Relaxed structures from a DFT study of C2H2 adsorbed on Rh(111) precovered with 4.0 N per nm²

They can include metastable forms and reference structures, such as a clean host or a free molecule. Learned potentials proposed many of the starting structures, and made any amorphous part.

A slab (C2H2N4Rh64), relaxed in rev-vdW-DF2 with the first 32 atoms held:
72
Lattice="10.7803 0 0 -5.3901 9.336 0 0 0 22.5" pbc="T T F"
Rh 0 1.556 6
Rh 2.695 1.556 6
Rh 5.39 1.556 6
Rh 8.085 1.556 6
Rh -1.347 3.89 6
Rh 1.347 3.89 6
Rh 4.043 3.89 6
Rh 6.738 3.89 6
Rh -2.695 6.224 6
Rh 0 6.224 6
Rh 2.695 6.224 6
Rh 5.39 6.224 6
Rh -4.043 8.558 6
Rh -1.348 8.558 6
Rh 1.348 8.558 6
Rh 4.043 8.558 6
Rh 1.347 0.778 8.2
Rh 4.043 0.778 8.2
Rh 6.738 0.778 8.2
Rh 9.433 0.778 8.2
Rh 0 3.112 8.2
Rh 2.695 3.112 8.2
Rh 5.39 3.112 8.2
Rh 8.085 3.112 8.2
Rh -1.347 5.446 8.2
Rh 1.347 5.446 8.2
Rh 4.043 5.446 8.2
Rh 6.738 5.446 8.2
Rh -2.695 7.78 8.2
Rh 0 7.78 8.2
Rh 2.695 7.78 8.2
Rh 5.39 7.78 8.2
Rh 2.696 4.666 10.328
Rh 8.075 4.67 10.343
Rh -4.039 6.997 10.334
Rh 2.69 9.332 10.321
Rh 5.392 0.017 10.37
Rh 1.359 2.34 10.358
Rh 4.028 2.343 10.362
Rh 6.745 2.325 10.38
Rh 9.431 2.329 10.375
Rh -0.006 4.682 10.386
Rh 5.401 4.673 10.392
Rh -1.361 7.002 10.408
Rh 1.352 6.997 10.375
Rh 4.04 6.993 10.381
Rh -2.695 9.333 10.37
Rh 5.376 9.331 10.373
Rh 0.043 1.581 12.536
Rh -0.017 6.254 12.538
Rh 2.669 1.499 12.628
Rh 5.351 1.574 12.593
Rh 8.093 1.558 12.605
Rh -1.299 3.843 12.609
Rh 1.316 3.837 12.621
Rh 6.709 3.808 12.636
Rh 4.073 3.857 12.622
Rh 2.684 6.209 12.609
Rh 5.365 6.231 12.607
Rh 1.323 8.501 12.62
Rh 4.039 8.545 12.595
Rh -4.084 8.602 12.601
Rh -2.689 6.216 12.725
Rh -1.316 8.548 12.665
N 8.107 4.516 13.694
N 2.689 4.644 13.662
N 6.625 7.079 13.704
N 2.682 9.322 13.657
C 3.365 0.502 14.235
C 4.745 0.579 14.225
H 2.722 0.19 15.066
H 5.43 0.352 15.051

A slab (C2H2N4Rh64), relaxed in rev-vdW-DF2 with the first 32 atoms held:
72
Lattice="10.7803 0 0 -5.3901 9.336 0 0 0 22.5" pbc="T T F"
Rh 0 1.556 6
Rh 2.695 1.556 6
Rh 5.39 1.556 6
Rh 8.085 1.556 6
Rh -1.347 3.89 6
Rh 1.347 3.89 6
Rh 4.043 3.89 6
Rh 6.738 3.89 6
Rh -2.695 6.224 6
Rh 0 6.224 6
Rh 2.695 6.224 6
Rh 5.39 6.224 6
Rh -4.043 8.558 6
Rh -1.348 8.558 6
Rh 1.348 8.558 6
Rh 4.043 8.558 6
Rh 1.347 0.778 8.2
Rh 4.043 0.778 8.2
Rh 6.738 0.778 8.2
Rh 9.433 0.778 8.2
Rh 0 3.112 8.2
Rh 2.695 3.112 8.2
Rh 5.39 3.112 8.2
Rh 8.085 3.112 8.2
Rh -1.347 5.446 8.2
Rh 1.347 5.446 8.2
Rh 4.043 5.446 8.2
Rh 6.738 5.446 8.2
Rh -2.695 7.78 8.2
Rh 0 7.78 8.2
Rh 2.695 7.78 8.2
Rh 5.39 7.78 8.2
Rh 10.774 0 10.325
Rh -0.011 4.666 10.341
Rh 0.004 9.333 10.333
Rh 2.696 0.012 10.39
Rh -1.345 2.329 10.38
Rh 1.341 2.336 10.363
Rh 4.042 2.341 10.384
Rh 6.733 2.323 10.356
Rh 2.686 4.687 10.373
Rh 5.385 4.678 10.364
Rh 8.083 4.669 10.378
Rh -4.047 7.011 10.354
Rh -1.337 6.997 10.366
Rh 1.348 6.995 10.383
Rh 4.059 7.011 10.367
Rh 2.692 9.335 10.376
Rh 2.701 1.611 12.52
Rh -2.728 6.285 12.526
Rh 0.05 1.533 12.599
Rh 5.351 1.571 12.603
Rh 8.084 1.57 12.634
Rh 1.368 3.848 12.61
Rh -0.002 6.232 12.598
Rh 2.741 6.245 12.607
Rh 5.434 6.156 12.61
Rh -4.012 8.506 12.616
Rh -1.388 8.516 12.617
Rh 1.389 8.527 12.62
Rh 4 8.533 12.623
Rh 4.048 3.874 12.669
Rh 6.759 3.871 12.653
Rh -1.367 3.868 12.793
N -0.013 9.333 13.64
N 0.098 4.718 13.702
N 5.391 9.313 13.653
N 7.996 3.034 13.822
C 4.759 5.169 14.233
C 3.379 5.251 14.228
H 5.401 4.88 15.074
H 2.693 5.024 15.054

A slab (C2H2N4Rh64), relaxed in rev-vdW-DF2 with the first 32 atoms held:
72
Lattice="10.7803 0 0 -5.3901 9.336 0 0 0 22.5" pbc="T T F"
Rh 0 1.556 6
Rh 2.695 1.556 6
Rh 5.39 1.556 6
Rh 8.085 1.556 6
Rh -1.347 3.89 6
Rh 1.347 3.89 6
Rh 4.043 3.89 6
Rh 6.738 3.89 6
Rh -2.695 6.224 6
Rh 0 6.224 6
Rh 2.695 6.224 6
Rh 5.39 6.224 6
Rh -4.043 8.558 6
Rh -1.348 8.558 6
Rh 1.348 8.558 6
Rh 4.043 8.558 6
Rh 1.347 0.778 8.2
Rh 4.043 0.778 8.2
Rh 6.738 0.778 8.2
Rh 9.433 0.778 8.2
Rh 0 3.112 8.2
Rh 2.695 3.112 8.2
Rh 5.39 3.112 8.2
Rh 8.085 3.112 8.2
Rh -1.347 5.446 8.2
Rh 1.347 5.446 8.2
Rh 4.043 5.446 8.2
Rh 6.738 5.446 8.2
Rh -2.695 7.78 8.2
Rh 0 7.78 8.2
Rh 2.695 7.78 8.2
Rh 5.39 7.78 8.2
Rh 2.695 0.001 10.322
Rh 0 4.676 10.342
Rh 4.041 7.003 10.343
Rh 0.006 0 10.371
Rh 1.343 2.328 10.375
Rh 4.041 2.327 10.357
Rh 6.736 2.336 10.353
Rh 9.431 2.327 10.361
Rh 2.701 4.672 10.384
Rh 5.385 4.677 10.368
Rh 8.088 4.661 10.355
Rh -4.04 7.009 10.384
Rh -1.348 7.001 10.371
Rh 1.349 7.006 10.38
Rh -0.01 9.334 10.353
Rh 2.688 9.327 10.364
Rh 4.015 3.827 12.533
Rh -0.064 1.602 12.578
Rh 2.739 1.598 12.61
Rh 5.42 1.613 12.638
Rh -1.39 3.877 12.585
Rh 1.408 3.904 12.621
Rh 6.701 3.937 12.638
Rh -2.708 6.198 12.628
Rh -0.013 6.233 12.611
Rh 2.657 6.233 12.608
Rh -1.356 8.505 12.602
Rh -4.07 8.618 12.589
Rh 4.062 8.62 12.606
Rh 8.061 1.559 12.65
Rh 1.277 8.583 12.651
Rh 5.395 6.237 12.802
N 2.696 0.011 13.65
N 3.923 7.098 13.698
N 6.71 0.799 13.778
N 6.822 5.413 13.822
C -0.011 3.175 14.043
C -0.006 4.592 14.031
H -0.013 2.6 14.981
H -0.017 5.18 14.962

A slab (C2H2N4Rh64), relaxed in rev-vdW-DF2 with the first 32 atoms held:
72
Lattice="10.7803 0 0 -5.3901 9.336 0 0 0 22.5" pbc="T T F"
Rh 0 1.556 6
Rh 2.695 1.556 6
Rh 5.39 1.556 6
Rh 8.085 1.556 6
Rh -1.347 3.89 6
Rh 1.347 3.89 6
Rh 4.043 3.89 6
Rh 6.738 3.89 6
Rh -2.695 6.224 6
Rh 0 6.224 6
Rh 2.695 6.224 6
Rh 5.39 6.224 6
Rh -4.043 8.558 6
Rh -1.348 8.558 6
Rh 1.348 8.558 6
Rh 4.043 8.558 6
Rh 1.347 0.778 8.2
Rh 4.043 0.778 8.2
Rh 6.738 0.778 8.2
Rh 9.433 0.778 8.2
Rh 0 3.112 8.2
Rh 2.695 3.112 8.2
Rh 5.39 3.112 8.2
Rh 8.085 3.112 8.2
Rh -1.347 5.446 8.2
Rh 1.347 5.446 8.2
Rh 4.043 5.446 8.2
Rh 6.738 5.446 8.2
Rh -2.695 7.78 8.2
Rh 0 7.78 8.2
Rh 2.695 7.78 8.2
Rh 5.39 7.78 8.2
Rh 1.345 2.336 10.326
Rh 6.734 2.335 10.323
Rh 1.352 6.998 10.34
Rh 6.729 6.998 10.338
Rh 2.689 0.001 10.366
Rh 5.4 0.003 10.369
Rh -1.351 2.343 10.385
Rh 4.042 2.356 10.409
Rh 0.007 4.668 10.365
Rh 2.689 4.671 10.378
Rh 5.395 4.673 10.379
Rh 8.078 4.667 10.366
Rh -1.349 7.018 10.378
Rh 4.041 6.999 10.399
Rh -5.383 9.329 10.363
Rh 2.692 9.327 10.366
Rh -1.351 3.935 12.525
Rh -1.351 8.6 12.527
Rh 4.039 8.602 12.531
Rh -0.047 1.507 12.626
Rh 2.725 1.518 12.617
Rh 5.351 1.514 12.626
Rh 8.116 1.507 12.62
Rh 1.313 3.868 12.595
Rh 4.038 3.894 12.635
Rh 6.771 3.866 12.597
Rh -2.661 6.19 12.623
Rh -0.046 6.189 12.627
Rh -4.043 8.556 12.606
Rh 1.348 8.551 12.611
Rh 2.69 6.204 12.728
Rh 5.389 6.2 12.731
N 1.331 2.3 13.658
N 6.741 2.3 13.662
N -3.924 7.062 13.721
N 1.216 7.055 13.727
C 3.347 5.069 14.273
C 4.723 5.061 14.272
H 2.672 4.775 15.083
H 5.394 4.758 15.083

A slab (C2H2N4Rh64), relaxed in rev-vdW-DF2 with the first 32 atoms held:
72
Lattice="10.7803 0 0 -5.3901 9.336 0 0 0 22.5" pbc="T T F"
Rh 0 1.556 6
Rh 2.695 1.556 6
Rh 5.39 1.556 6
Rh 8.085 1.556 6
Rh -1.347 3.89 6
Rh 1.347 3.89 6
Rh 4.043 3.89 6
Rh 6.738 3.89 6
Rh -2.695 6.224 6
Rh 0 6.224 6
Rh 2.695 6.224 6
Rh 5.39 6.224 6
Rh -4.043 8.558 6
Rh -1.348 8.558 6
Rh 1.348 8.558 6
Rh 4.043 8.558 6
Rh 1.347 0.778 8.2
Rh 4.043 0.778 8.2
Rh 6.738 0.778 8.2
Rh 9.433 0.778 8.2
Rh 0 3.112 8.2
Rh 2.695 3.112 8.2
Rh 5.39 3.112 8.2
Rh 8.085 3.112 8.2
Rh -1.347 5.446 8.2
Rh 1.347 5.446 8.2
Rh 4.043 5.446 8.2
Rh 6.738 5.446 8.2
Rh -2.695 7.78 8.2
Rh 0 7.78 8.2
Rh 2.695 7.78 8.2
Rh 5.39 7.78 8.2
Rh 6.739 2.339 10.341
Rh 9.422 2.332 10.332
Rh -1.353 6.997 10.336
Rh 4.045 6.998 10.329
Rh 2.693 0.005 10.388
Rh 8.087 0.007 10.391
Rh 1.338 2.349 10.373
Rh 4.043 2.345 10.367
Rh -2.686 4.654 10.39
Rh -0.005 4.662 10.379
Rh 2.707 4.676 10.355
Rh 5.386 4.667 10.382
Rh -4.04 7.006 10.393
Rh 1.343 7.004 10.377
Rh 0.008 9.328 10.374
Rh 5.385 9.329 10.364
Rh -4.039 8.594 12.528
Rh 1.339 8.553 12.51
Rh 0.025 1.499 12.605
Rh 5.356 1.502 12.603
Rh -1.318 3.888 12.606
Rh 1.373 3.909 12.602
Rh 4.014 3.861 12.595
Rh 6.705 3.923 12.623
Rh -2.731 6.191 12.623
Rh 0.031 6.185 12.629
Rh 2.648 6.193 12.619
Rh 5.418 6.189 12.628
Rh -1.364 8.589 12.62
Rh 4.049 8.553 12.598
Rh 2.686 1.538 12.684
Rh 8.078 1.531 12.717
N -1.233 2.366 13.702
N 6.604 2.373 13.7
N -1.349 6.999 13.655
N 4.022 6.984 13.656
C 1.988 2.912 14.232
C 3.369 2.883 14.226
H 4.044 2.625 15.05
H 1.309 2.675 15.059

A slab (N4Rh64), relaxed in rev-vdW-DF2 with the first 32 atoms held:
68
Lattice="10.7803 0 0 -5.3901 9.336 0 0 0 22.5" pbc="T T F"
Rh 0 1.556 6
Rh 2.695 1.556 6
Rh 5.39 1.556 6
Rh 8.085 1.556 6
Rh -1.347 3.89 6
Rh 1.347 3.89 6
Rh 4.043 3.89 6
Rh 6.738 3.89 6
Rh -2.695 6.224 6
Rh 0 6.224 6
Rh 2.695 6.224 6
Rh 5.39 6.224 6
Rh -4.043 8.558 6
Rh -1.348 8.558 6
Rh 1.348 8.558 6
Rh 4.043 8.558 6
Rh 1.347 0.778 8.2
Rh 4.043 0.778 8.2
Rh 6.738 0.778 8.2
Rh 9.433 0.778 8.2
Rh 0 3.112 8.2
Rh 2.695 3.112 8.2
Rh 5.39 3.112 8.2
Rh 8.085 3.112 8.2
Rh -1.347 5.446 8.2
Rh 1.347 5.446 8.2
Rh 4.043 5.446 8.2
Rh 6.738 5.446 8.2
Rh -2.695 7.78 8.2
Rh 0 7.78 8.2
Rh 2.695 7.78 8.2
Rh 5.39 7.78 8.2
Rh 10.773 0.006 10.325
Rh -0.013 4.665 10.344
Rh 0.002 9.333 10.331
Rh 2.693 0.01 10.386
Rh 8.083 0.008 10.376
Rh -1.344 2.331 10.38
Rh 1.338 2.334 10.364
Rh 4.042 2.326 10.354
Rh 6.74 2.321 10.354
Rh -2.692 4.668 10.377
Rh 2.684 4.678 10.368
Rh 5.392 4.667 10.354
Rh -4.043 7.013 10.355
Rh -1.337 6.994 10.371
Rh 1.345 7.001 10.38
Rh 4.048 7.014 10.362
Rh 2.704 1.619 12.52
Rh 4.057 3.898 12.538
Rh 5.404 6.174 12.523
Rh -2.743 6.293 12.531
Rh 2.756 6.254 12.538
Rh 0.044 1.554 12.6
Rh 5.348 1.592 12.599
Rh 8.079 1.595 12.635
Rh 1.415 3.866 12.608
Rh 0.009 6.238 12.602
Rh -4.01 8.523 12.615
Rh -1.386 8.524 12.617
Rh 1.385 8.545 12.61
Rh 4.001 8.539 12.618
Rh 6.71 3.912 12.652
Rh -1.362 3.891 12.814
N 5.381 0.015 13.633
N 5.393 9.326 13.645
N 0.134 4.721 13.692
N 7.964 3.079 13.799
